Relaxed point defects in Cd7ZnTe8 (F-43m)

Each is one defect in a periodic cell, named by the atoms that it adds and removes. Nearby atoms may have rearranged, and its site needn't be the most stable one. Unless it was free, the lattice is the bulk crystal's, which may come from another functional.

One Cd vacancy (Cd27Te32Zn4), relaxed in r2SCAN+rVV10:
63
Lattice="0 12.9239 0 -12.9239 0 0 -12.9239 12.9239 12.9239" pbc="T T T"
Zn -6.462 0 0
Cd -6.462 6.462 0
Zn 0 6.462 0
Cd -3.138 3.138 0.063
Cd -9.786 9.786 0.063
Te -1.414 1.414 1.414
Te -11.51 11.51 1.414
Te -8.033 1.54 1.54
Te -11.384 4.89 1.54
Te -1.54 8.033 1.54
Te -4.89 11.384 1.54
Te -4.824 4.824 1.605
Te -8.1 8.1 1.605
Cd -12.987 3.138 3.138
Cd -12.861 9.786 3.138
Cd -9.786 12.861 3.138
Cd -3.138 12.987 3.138
Cd -6.488 3.215 3.215
Cd -9.709 6.436 3.215
Cd -3.215 6.488 3.215
Cd -6.436 9.709 3.215
Te -14.529 4.824 4.824
Te -11.319 8.1 4.824
Te -8.1 11.319 4.824
Te -4.824 14.529 4.824
Te -8.012 4.912 4.912
Te -4.912 8.012 4.912
Te -14.464 11.384 4.89
Te -11.384 14.464 4.89
Cd -16.139 9.709 6.436
Cd -9.709 16.139 6.436
Cd -12.924 6.462 6.462
Zn -6.462 6.462 6.462
Cd -9.709 9.709 6.488
Zn -12.924 12.924 6.462
Cd -6.462 12.924 6.462
Cd -16.139 16.139 6.488
Te -8.012 8.012 8.012
Te -11.384 11.384 8.033
Te -14.464 14.464 8.033
Te -17.836 17.836 8.012
Te -14.529 8.1 8.1
Te -17.748 11.319 8.1
Te -8.1 14.529 8.1
Te -11.319 17.748 8.1
Cd -19.412 9.709 9.709
Cd -19.36 16.139 9.709
Cd -16.139 19.36 9.709
Cd -9.709 19.412 9.709
Cd -12.987 9.786 9.786
Cd -16.061 12.861 9.786
Cd -9.786 12.987 9.786
Cd -12.861 16.061 9.786
Te -21.024 17.748 11.319
Te -17.748 21.024 11.319
Te -20.957 11.384 11.384
Te -17.814 14.464 11.384
Te -14.464 17.814 11.384
Te -11.384 20.957 11.384
Te -14.338 11.51 11.51
Te -11.51 14.338 11.51
Cd -22.71 16.061 12.861
Cd -16.061 22.71 12.861
